Relaxed structures: CaGa on amorphous ZrO2

The learned potential PET-MAD made the oxide and the electrode by melting and quenching. DFT then relaxed the atoms toward forces of 0.1 eV/Å.

A periodic stack of oxide and electrode (Ca20Ga19O84Zr42), relaxed in r2SCAN:
165
Lattice="10.5 0 0 0 10.5 0 0 0 24.9402" pbc="T T T"
O 0.101 8.061 0.146
Zr 4.218 10.249 0.433
Zr 8.191 1.717 0.492
Zr 6.971 8.396 0.527
Zr 3.913 3.282 0.879
O 7.767 3.778 0.949
O 0.052 4.819 1.029
O 5.961 6.557 0.999
O 7.396 10.331 1.073
O 2.077 2.588 1.226
O 10.1 2.304 1.288
Zr 9.87 6.612 1.454
O 2.365 10.194 1.537
O 4.755 1.435 1.622
O 5.182 8.916 1.687
O 2.721 7.279 1.934
O 10.426 10.305 2.034
O 8.218 8.14 2.22
O 4.155 4.596 2.346
Zr 4.561 7 2.539
O 8.125 1.697 2.623
Zr 1.179 1.491 2.656
Zr 9.072 3.604 2.727
Zr 8.482 10.135 2.81
O 8.79 5.628 2.951
O 0.187 7.529 3.115
Zr 1.88 8.685 3.083
Zr 5.078 1.05 3.652
O 3.063 2.085 3.735
O 0.25 2.902 3.834
O 3.81 8.581 3.909
O 6.693 10.266 4.032
O 1.383 0.073 4.259
O 5.144 6.15 4.303
O 5.725 2.69 4.405
Zr 9.054 7.109 4.445
Zr 4.02 4.286 4.528
O 9.114 9.347 4.642
O 8.367 3.512 4.726
O 2.412 5.3 4.856
O 1.689 8.203 5.216
O 4.212 0.323 5.343
O 10.052 5.579 5.401
Zr 2.448 1.398 5.67
O 7.528 7.443 5.788
Zr 10.25 3.497 5.893
Zr 3.583 8.881 5.933
Zr 7.266 9.743 5.919
Zr 0.26 9.535 6.038
Zr 6.986 3.127 6.099
O 3.287 3.064 6.202
O 5.465 4.521 6.239
Zr 1.26 6.35 6.252
O 0.372 1.536 6.415
Zr 5.683 6.592 6.462
O 7.112 1.165 6.6
O 3.682 6.96 6.696
O 5.584 8.869 6.791
O 2.261 10.171 6.915
O 1.032 4.407 7.226
O 8.92 9.691 7.151
O 8.779 3.338 7.294
Ca 8.802 7.514 7.917
Ca 3.394 4.208 8.117
Ca 8.946 1.21 8.171
Ga 0.981 7.434 9.014
Ca 10.156 4.452 9.096
Ga 6.365 6 9.15
Ca 1.948 10.316 9.142
Ca 5.804 9.18 9.263
Ga 3.299 7.315 10.179
Ga 4.026 1.582 10.42
Ca 6.633 3.25 10.783
Ga 8.256 6.314 10.823
Ga 9.627 8.448 10.756
Ga 8.418 0.121 11.104
Ga 1.669 2.7 11.223
Ga 9.63 2.36 11.268
Ga 3.582 4.338 11.304
Ga 3.788 9.545 11.394
Ca 1.047 6.229 12.001
Ca 5.374 6.611 12.117
Ga 6.055 10.473 12.066
Ca 0.915 10.394 12.46
Ga 8.835 4.546 12.567
Ca 4.059 2.008 13.399
Ca 8.258 8.296 13.503
Ga 3.254 8.482 13.67
Ca 7.913 1.436 13.945
Ga 0.769 8.209 14.555
Ga 5.459 10.021 14.671
Ca 0.445 3.049 14.833
Ga 10.004 5.925 14.83
Ga 5.219 7.495 15.059
Ca 7.223 4.992 15.247
Ga 10.242 10.427 15.28
Ca 2.624 5.983 15.607
Ca 2.783 9.681 16.515
Ca 9.734 7.938 17.112
O 0.636 2.803 17.323
Ca 5.717 1.291 17.442
Zr 9.69 1.395 17.492
O 1.949 5.808 17.722
Ca 5.652 7.716 18.049
O 7.9 8.029 18.443
Zr 0.384 4.46 18.465
O 7.841 1.167 18.588
O 3.416 8.611 18.613
O 9.965 6.279 18.718
O 9.954 10.029 18.706
O 3.495 1.204 18.765
O 5.853 9.911 18.867
O 5.587 3.004 19.024
O 4.692 6.085 19.347
Zr 2.778 6.595 19.345
Zr 7.627 3.115 19.358
Zr 7.837 9.784 19.47
Zr 3.752 2.88 19.94
Zr 4.084 10.088 19.868
O 2.165 4.574 19.95
Zr 8.523 6.672 20.001
O 9.656 3.81 20.081
O 7.242 5.041 20.112
O 1.519 7.86 20.463
Zr 0.352 9.662 20.495
O 6.623 7.541 20.641
O 9.191 8.494 20.824
O 2.262 10.27 21.081
O 9.921 0.784 21.195
Zr 5.59 5.775 21.239
O 4.571 1.387 21.269
O 7.636 2.375 21.37
O 7.154 10.215 21.36
O 2.331 2.696 21.595
O 4.57 4.011 21.599
O 3.452 6.4 21.627
O 4.357 8.924 21.584
O 9.109 6.054 21.929
Zr 9.027 3.943 22.04
Zr 2.298 4.747 22.296
Zr 2.441 8.157 22.311
Zr 6.241 8.632 22.371
Zr 8.563 0.636 22.601
Zr 2.737 1.075 22.631
Zr 5.755 2.582 22.73
O 0.452 9.156 22.718
O 0.416 4.212 22.796
O 7.08 4.367 22.782
O 1.288 6.639 22.997
O 5.956 6.687 23.075
Zr 9.766 7.529 23.179
O 8.037 8.773 23.483
O 9.228 2.647 23.678
O 6.962 1.381 23.785
O 2.728 9.594 23.917
O 1.267 1.357 23.963
O 4.219 1.462 23.967
O 2.646 4.069 24.178
O 5.525 9.281 24.157
O 9.421 0.262 24.432
O 5.341 3.78 24.463
Zr 0.661 3.288 24.681
Zr 6.825 5.185 24.678
O 8.457 6.561 24.781
Zr 0.738 10.012 24.896

A periodic stack of oxide and electrode (Ca20Ga19O84Zr42), relaxed in r2SCAN:
165
Lattice="10.5 0 0 0 10.5 0 0 0 23.7546" pbc="T T T"
O 4.733 10.232 -0.002
Zr 7.955 2.582 0.116
Zr 1.888 5.504 0.131
Zr 3.724 8.524 0.205
O 0.889 0.709 0.356
Zr 2.293 2.223 0.618
O 8.693 0.707 0.769
O 6.128 1.743 0.751
O 6.473 4.436 0.755
O 4.677 6.723 1.01
O 2.116 7.366 1.074
O 6.765 8.979 1.207
O 7.834 6.626 1.455
Zr 5.005 3.571 1.737
O 2.718 4.147 1.655
O 0.48 5.544 1.835
O 9.546 8.97 1.755
O 3.728 1.397 1.906
Zr 5.528 0.139 1.98
Zr 10.204 0.539 2.107
O 8.563 2.926 2.053
Zr 8.974 5.021 2.096
O 4.031 9.086 2.291
O 1.232 1.981 2.532
Zr 0.699 7.694 2.559
Zr 7.832 8.23 2.946
O 1.216 9.754 2.867
Zr 4.161 7.062 3.123
O 6.024 2.536 3.229
O 7.057 10.252 3.246
O 4.789 5.062 3.265
Zr 1.556 3.98 3.44
Zr 2.664 0.585 3.537
O 9.512 6.947 3.487
O 10.095 3.916 3.648
O 6.091 7.453 3.686
O 2.204 7.283 3.867
O 9.581 0.999 4.01
O 7.728 4.682 3.981
Zr 8.207 2.585 4.116
O 4.614 0.361 4.224
O 3.032 2.681 4.19
Zr 4.891 2.574 4.999
Zr 6.22 5.701 4.986
O 7.941 8.86 5.09
O 1.528 4.989 5.159
Zr 6.391 10.181 5.233
O 1.823 0.491 5.433
O 4.316 6.707 5.419
O 6.883 1.563 5.475
Ca 9.672 5.131 5.499
O 9.306 2.781 5.909
O 5.53 4.156 6.04
Zr 10.43 1.109 6.069
Zr 2.242 6.697 6.054
O 7.671 6.442 6.199
O 0.121 7.104 6.591
O 4.291 1.789 6.711
Zr 8.877 8.049 6.726
O 5.175 9.62 6.722
O 2.641 8.54 6.915
Zr 3.295 0.054 7.005
O 9.463 10.134 6.967
Ca 4.885 7.595 7.594
Ca 4.85 3.413 8.191
Ga 1.29 1.885 8.573
Ca 1.269 8.592 8.743
Ca 8.329 0.516 8.814
Ga 2.626 5.638 8.815
Ca 10.16 5.371 9.372
Ga 6.953 5.741 9.424
Ga 8.228 7.994 9.576
Ga 3.115 0.395 9.822
Ga 7.56 3.374 9.941
Ga 4.607 5.921 10.337
Ga 5.857 1.438 10.477
Ga 9.824 2.582 10.56
Ga 0.526 0.408 10.711
Ca 5.292 8.954 10.943
Ca 2.628 3.15 11.053
Ga 10.284 8.358 11.28
Ga 5.744 3.954 11.664
Ca 2.111 6.541 12.029
Ca 8.339 0.042 12.291
Ga 0.069 4.28 12.284
Ca 8.009 6.347 12.253
Ga 0.224 1.858 13.016
Ca 2.115 9.945 12.981
Ga 5.027 6.726 13.184
Ca 5.117 1.496 13.407
Ga 10.183 8.216 13.85
Ga 4.859 9.059 14.002
Ga 5.17 4.448 14.156
Ga 10.386 5.725 14.235
Ca 8.249 3.46 14.411
Ca 2.076 3.529 14.963
Ca 7.473 8.381 15.306
Ca 10.255 0.311 15.584
Ca 3.207 6.723 15.916
Ca 3.624 10.476 16.41
Zr 6.705 1.152 16.599
O 8.055 2.683 16.603
O 8.265 10.3 16.649
Ca 10.245 7.035 16.767
O 2.914 4.46 16.942
O 5.116 6.416 17.118
O 4.984 2.215 17.195
Zr 4.894 4.346 17.561
O 7.889 7.825 17.566
O 0.452 9.997 17.668
O 5.597 10.243 17.749
O 0.402 2.904 17.822
O 1.698 6.747 17.802
Zr 5.47 8.139 18.021
O 9.733 5.192 18.168
Zr 8.864 3.284 18.338
Zr 1.444 4.657 18.382
Zr 9.039 9.635 18.432
O 2.926 0.228 18.604
O 7.03 4.735 18.564
Zr 1.145 1.223 18.943
Zr 2.205 8.523 18.868
O 9.395 1.234 19.124
Zr 4.639 1.47 19.15
O 2.669 2.807 19.169
Zr 8.199 6.423 19.153
O 9.843 7.848 19.209
O 6.77 2.02 19.372
O 4.378 5.135 19.484
O 4.113 8.213 19.602
O 6.476 7.438 19.838
O 7.844 9.85 20.05
O 0.987 9.659 20.257
O 8.54 3.607 20.374
Zr 6.143 3.913 20.368
O 0.997 4.403 20.417
O 2.001 7.109 20.461
Zr 8.065 1.352 20.849
O 5.152 0.2 20.867
O 1.058 1.716 20.877
O 4.485 2.703 20.943
O 9.155 6.12 20.937
Zr 4.075 6.478 20.909
Zr 0.172 7.586 21.207
Zr 6.277 9.012 21.213
Zr 2.517 3.234 21.294
O 5.879 5.439 21.819
Zr 9.901 4.324 21.874
O 6.745 2.587 22.049
Zr 1.187 0.029 22.167
O 3.068 5.27 22.225
O 9.3 2.181 22.319
O 7.261 0.035 22.402
O 4.891 7.798 22.377
O 10.034 9.142 22.447
O 2.851 1.339 22.506
Zr 5.049 1.44 22.641
O 7.466 7.851 22.555
O 2.327 8.985 22.629
O 0.431 6.154 22.689
O 1.224 3.584 23.089
O 4.099 3.062 23.631
Zr 6.359 6.375 23.607
O 8.955 4.453 23.697
Zr 8.355 9.332 23.689

A periodic stack of oxide and electrode (Ca20Ga19O84Zr42), relaxed in r2SCAN:
165
Lattice="10.5 0 0 0 10.5 0 0 0 24.7984" pbc="T T T"
O 4.554 2.171 0.044
O 2.572 0.135 0.413
Zr 8.769 8.856 0.374
Zr 6.981 5.38 0.503
Zr 3.822 6.966 0.48
O 5.004 8.705 0.499
O 8.555 1.938 0.661
Zr 9.923 3.703 0.681
O 1.126 2.394 0.751
O 2.145 8.013 0.967
Zr 6.495 1.937 1.099
O 10.446 10.197 1.076
O 0.788 4.964 1.207
O 7.411 7.486 1.267
O 5.304 6.044 1.576
O 9.876 7.652 1.605
O 3.161 3.652 1.824
O 6.276 3.812 1.844
O 7.885 9.943 1.809
O 5.292 0.472 1.869
O 8.492 5.059 1.973
Zr 1.087 6.652 2.153
Zr 6.045 8.984 2.331
Zr 2.083 9.748 2.262
Zr 9.365 0.894 2.518
O 3.124 6.305 2.614
O 9.84 2.897 2.678
Zr 4.529 4.655 2.919
Zr 1.867 2.507 2.999
O 7.426 1.739 3.108
Zr 8.516 6.917 3.137
O 3.977 9.093 3.143
O 0.864 0.643 3.218
Zr 7.854 3.764 3.509
O 6.526 7.551 3.726
O 1.526 8.283 3.712
O 10.494 6.223 3.79
O 3.678 2.637 4.074
Zr 4.296 0.594 4.186
O 6.25 10.112 4.209
O 5.959 4.01 4.296
Zr 3.484 7.381 4.509
O 9.295 0.537 4.592
O 8.184 5.45 4.571
O 8.877 8.15 4.731
O 3.983 5.392 4.809
O 1.032 2.747 4.899
Zr 7.392 1.058 5.225
O 2.776 0.051 5.372
Zr 0.757 0.57 5.439
Zr 0.242 7.417 5.441
O 8.145 2.996 5.454
Zr 6.853 8.326 5.695
O 5.42 1.66 5.803
O 4.781 8.252 5.821
Zr 4.601 3.622 5.88
O 2.195 7.207 5.995
O 0.41 9.32 6.449
Zr 7.867 4.872 6.553
O 10.373 5.676 6.637
Zr 0.823 3.718 6.724
O 7.391 10.101 6.652
O 7.445 6.823 6.822
O 2.859 3.553 6.954
O 0.795 1.547 7.2
O 6.005 4.306 7.178
Ca 2.932 8.947 7.202
Ca 6.375 0.481 8.488
Ca 10.135 10.476 8.476
Ca 2.731 2.004 8.684
Ga 8.922 3.219 8.759
Ca 10.167 6.504 8.937
Ca 6.159 4.185 9.45
Ga 0.729 3.83 9.809
Ga 3.924 9.96 9.841
Ga 1.773 8.597 10.175
Ga 8.022 9.042 10.31
Ga 7.591 6.579 10.78
Ga 0.779 1.634 11.133
Ga 4.897 1.882 11.124
Ga 9.178 4.595 11.091
Ca 4.566 7.282 11.116
Ca 8.245 1.57 11.425
Ga 10.337 9.688 11.422
Ga 5.817 9.948 11.519
Ca 2.772 3.726 12.325
Ca 2.76 10.193 12.614
Ca 0.563 6.824 12.729
Ca 6.766 4.792 13.201
Ca 7.854 8.357 13.276
Ga 9.742 3.779 13.423
Ga 0.892 1.748 13.708
Ga 3.512 6.824 13.946
Ca 5.536 1.287 14.147
Ga 5.099 8.77 14.085
Ga 10.102 10.04 14.078
Ga 8.691 1.74 14.538
Ga 9.265 5.434 15.254
Ga 9.885 7.947 15.557
Ca 2.97 9.242 16.08
Ca 8.16 10.287 16.584
Ca 0.665 2.008 16.709
Ca 1.56 5.956 16.711
Ca 6.918 6.91 16.654
Ca 7.494 3.483 16.807
O 10.207 0.107 17.803
O 2.065 8.095 17.817
O 2.593 1.784 17.86
O 1.066 3.964 17.96
O 4.4 9.518 18.044
O 3.383 5.598 18.263
Zr 0.093 8.487 18.294
O 7.823 5.352 18.356
O 10.415 6.509 18.598
O 5.663 7.218 18.599
O 7.391 0.333 18.704
O 8.514 2.699 18.841
Zr 3.016 3.675 18.772
Zr 9.783 4.632 18.771
Zr 3.55 0.558 19.079
Zr 3.547 7.442 19.087
Zr 6.138 9.272 19.309
Zr 9.395 0.83 19.512
Zr 6.462 2.095 19.763
Zr 6.663 5.938 19.876
O 9.662 9.232 19.994
O 5.876 4.105 20.051
O 2.292 9.956 20.128
O 5.311 0.494 20.174
O 0.47 1.799 20.228
O 4.561 8.49 20.617
O 2.47 4.03 20.654
O 9.994 4.378 20.775
O 2.381 7.094 20.804
O 7.115 8.162 20.825
O 8.375 0.573 21.362
O 5.039 6.082 21.375
O 7.693 5.531 21.644
Zr 0.942 3.04 21.665
O 6.809 2.506 21.771
Zr 2.735 8.967 21.805
Zr 8.8 9.059 21.875
Zr 2.982 5.608 22.243
Zr 5.996 4.31 22.357
Zr 9.619 5.63 22.436
O 9.965 7.539 22.448
Zr 5.655 7.868 22.496
O 4.091 3.921 22.749
O 1.078 4.902 22.766
O 4.469 9.736 22.78
O 1.306 9.833 22.844
O 2.054 2.065 23.102
O 3.57 7.43 23.146
Zr 8.038 1.625 23.175
O 9.959 2.505 23.289
O 7.45 8.472 23.403
O 9.265 10.297 23.615
O 5.894 6.157 23.766
O 6.909 3.562 24.117
Zr 0.733 0.683 24.15
O 6.558 0.693 24.203
O 8.965 5.193 24.261
O 3.039 5.335 24.438
Zr 4.498 0.105 24.568
Zr 2.948 3.287 24.574
